Relaxed structures from a DFT study of SiH2OH adsorbed on Si-terminated Mo5Si3(110)

They can include metastable forms and reference structures, such as a clean host or a free molecule. Learned potentials proposed many of the starting structures, and made any amorphous part.

A slab (H3Mo30OSi25), relaxed in rev-vdW-DF2 with the first 21 atoms held:
59
Lattice="10.0396 0 0 -0.743 10.012 0 0 0 22.5" pbc="T T F"
Si 9.141 0.834 6
Si 7.344 2.503 6
Si 5.547 4.172 6
Si 3.75 5.84 6
Si 1.953 7.509 6
Si 0.156 9.178 6
Mo 6.842 0.161 7.01
Mo 1.4 1.508 7.01
Mo 3.248 3.498 7.01
Mo 7.846 4.845 7.01
Mo -0.346 6.835 7.01
Mo 4.251 8.183 7.01
Si 4.121 0.834 7.129
Si 0.527 4.172 7.129
Si 6.973 7.509 7.129
Mo 8.93 2.409 8.058
Mo 5.758 2.597 8.058
Mo 5.335 5.746 8.058
Mo 2.164 5.935 8.058
Mo 1.741 9.083 8.058
Mo 8.61 9.272 8.058
Mo 5.007 0.008 9.449
Si 0.776 0.832 9.38
Si 7.457 0.824 9.391
Mo 3.236 1.651 9.419
Mo 1.408 3.35 9.428
Si 3.871 4.173 9.379
Si 7.221 4.172 9.379
Mo -0.356 4.989 9.428
Mo 7.853 6.687 9.422
Si 0.28 7.507 9.379
Si 3.633 7.52 9.402
Mo 6.083 8.33 9.456
Mo 8.931 2.407 10.716
Mo 5.75 2.578 10.724
Mo 5.329 5.777 10.737
Mo 2.16 5.929 10.716
Mo 1.772 9.073 10.739
Mo 8.586 9.258 10.726
Mo 1.403 1.505 11.737
Mo 3.232 3.466 11.727
Mo 7.845 4.847 11.734
Mo -0.371 6.816 11.727
Si 4.094 0.849 11.794
Si 0.523 4.167 11.834
Si 6.994 7.485 11.815
Mo 6.863 0.184 11.864
Mo 4.244 8.158 11.952
Si 5.54 4.169 12.733
Si 0.153 9.168 12.734
Si 9.172 0.836 12.768
Si 7.346 2.535 12.768
Si 3.707 5.771 12.77
Si 1.894 7.469 12.779
H 4.411 8.122 13.757
Si 5.386 9.422 14.09
H 4.591 0.95 14.735
H 6.257 8.656 15.034
O 5.198 0.305 15.136

A slab (H3Mo30OSi25), relaxed in rev-vdW-DF2 with the first 21 atoms held:
59
Lattice="10.0396 0 0 -0.743 10.012 0 0 0 22.5" pbc="T T F"
Si 9.141 0.834 6
Si 7.344 2.503 6
Si 5.547 4.172 6
Si 3.75 5.84 6
Si 1.953 7.509 6
Si 0.156 9.178 6
Mo 6.842 0.161 7.01
Mo 1.4 1.508 7.01
Mo 3.248 3.498 7.01
Mo 7.846 4.845 7.01
Mo -0.346 6.835 7.01
Mo 4.251 8.183 7.01
Si 4.121 0.834 7.129
Si 0.527 4.172 7.129
Si 6.973 7.509 7.129
Mo 8.93 2.409 8.058
Mo 5.758 2.597 8.058
Mo 5.335 5.746 8.058
Mo 2.164 5.935 8.058
Mo 1.741 9.083 8.058
Mo 8.61 9.272 8.058
Si 0.774 0.834 9.379
Si 7.459 0.823 9.388
Mo 3.237 1.652 9.422
Mo 1.407 3.352 9.427
Si 3.872 4.174 9.38
Si 7.218 4.173 9.379
Mo -0.357 4.989 9.428
Mo 7.852 6.688 9.42
Si 0.281 7.507 9.378
Si 3.637 7.517 9.401
Mo 5.006 0.009 9.456
Mo 6.083 8.331 9.452
Mo 8.928 2.407 10.717
Mo 5.746 2.575 10.725
Mo 5.326 5.78 10.741
Mo 2.16 5.931 10.717
Mo 1.773 9.079 10.735
Mo 8.588 9.26 10.727
Mo 1.401 1.508 11.734
Mo 3.23 3.471 11.726
Mo 7.843 4.85 11.733
Mo -0.378 6.816 11.723
Si 4.094 0.856 11.814
Si 0.522 4.167 11.833
Si 6.991 7.487 11.811
Mo 6.863 0.186 11.86
Mo 4.226 8.173 11.948
Si 5.538 4.169 12.733
Si 0.152 9.17 12.731
Si 9.17 0.836 12.772
Si 7.345 2.537 12.768
Si 3.714 5.78 12.781
Si 1.883 7.462 12.771
H 4.186 8.331 13.757
Si 5.396 9.416 14.07
H 5.299 0.206 15.025
O 6.447 8.513 15.003
H 6.23 8.426 15.945

A slab (H3Mo30OSi25), relaxed in rev-vdW-DF2 with the first 21 atoms held:
59
Lattice="10.0396 0 0 -0.743 10.012 0 0 0 22.5" pbc="T T F"
Si 9.141 0.834 6
Si 7.344 2.503 6
Si 5.547 4.172 6
Si 3.75 5.84 6
Si 1.953 7.509 6
Si 0.156 9.178 6
Mo 6.842 0.161 7.01
Mo 1.4 1.508 7.01
Mo 3.248 3.498 7.01
Mo 7.846 4.845 7.01
Mo -0.346 6.835 7.01
Mo 4.251 8.183 7.01
Si 4.121 0.834 7.129
Si 0.527 4.172 7.129
Si 6.973 7.509 7.129
Mo 8.93 2.409 8.058
Mo 5.758 2.597 8.058
Mo 5.335 5.746 8.058
Mo 2.164 5.935 8.058
Mo 1.741 9.083 8.058
Mo 8.61 9.272 8.058
Mo 5.005 0.02 9.427
Si 0.785 0.847 9.379
Si 7.46 0.843 9.378
Mo 3.24 1.662 9.447
Mo 1.419 3.353 9.445
Si 3.866 4.165 9.403
Si 7.217 4.172 9.378
Mo -0.351 4.994 9.422
Mo 7.862 6.695 9.428
Si 0.289 7.503 9.376
Si 3.625 7.508 9.379
Mo 6.094 8.335 9.428
Mo 8.949 2.42 10.718
Mo 5.356 5.771 10.707
Mo 1.748 9.111 10.716
Mo 8.608 9.274 10.715
Mo 5.718 2.611 10.753
Mo 2.182 5.896 10.75
Mo 6.839 0.17 11.733
Mo 7.89 4.87 11.716
Mo -0.332 6.835 11.728
Mo 4.273 8.226 11.72
Si 4.126 0.828 11.82
Mo 1.367 1.486 11.837
Si 0.52 4.179 11.807
Si 6.982 7.519 11.84
Mo 3.278 3.518 11.911
Si 7.359 2.526 12.735
Si 1.976 7.527 12.732
Si 9.106 0.829 12.77
Si 5.633 4.261 12.769
Si 3.829 5.922 12.78
Si 0.154 9.14 12.762
O 3.076 3.153 14.113
Si 1.669 2.13 14.235
H 3.207 3.923 14.698
H 0.644 3.01 14.901
H 2.048 1.104 15.266

A slab (H3Mo30OSi25), relaxed in rev-vdW-DF2 with the first 21 atoms held:
59
Lattice="10.0396 0 0 -0.743 10.012 0 0 0 22.5" pbc="T T F"
Si 9.141 0.834 6
Si 7.344 2.503 6
Si 5.547 4.172 6
Si 3.75 5.84 6
Si 1.953 7.509 6
Si 0.156 9.178 6
Mo 6.842 0.161 7.01
Mo 1.4 1.508 7.01
Mo 3.248 3.498 7.01
Mo 7.846 4.845 7.01
Mo -0.346 6.835 7.01
Mo 4.251 8.183 7.01
Si 4.121 0.834 7.129
Si 0.527 4.172 7.129
Si 6.973 7.509 7.129
Mo 8.93 2.409 8.058
Mo 5.758 2.597 8.058
Mo 5.335 5.746 8.058
Mo 2.164 5.935 8.058
Mo 1.741 9.083 8.058
Mo 8.61 9.272 8.058
Mo 5.002 0.017 9.434
Si 0.779 0.822 9.38
Si 7.477 0.825 9.38
Mo 3.238 1.65 9.431
Mo 1.41 3.353 9.419
Si 3.871 4.168 9.377
Si 7.217 4.174 9.38
Mo -0.357 4.996 9.434
Mo 7.856 6.688 9.424
Si 0.271 7.509 9.392
Si 3.609 7.521 9.376
Mo 6.088 8.329 9.422
Mo 8.944 2.437 10.719
Mo 5.74 2.577 10.731
Mo 5.347 5.76 10.72
Mo 2.13 5.932 10.726
Mo 1.739 9.086 10.775
Mo 8.614 9.248 10.751
Mo 6.845 0.153 11.733
Mo 1.415 1.583 11.718
Mo 3.238 3.495 11.732
Mo 7.823 4.826 11.74
Mo 4.289 8.192 11.717
Si 4.124 0.832 11.841
Si 0.536 4.171 11.817
Si 6.966 7.515 11.786
Mo -0.356 6.808 11.88
Si 9.14 0.864 12.726
Si 3.744 5.833 12.739
Si 7.338 2.505 12.763
Si 5.545 4.175 12.765
Si 2.009 7.497 12.769
Si 0.227 9.305 12.854
H 9.219 6.236 13.549
Si -0.572 7.715 14.36
H 7.282 8.336 14.494
O 8 7.999 15.063
H 0.295 7.289 15.484
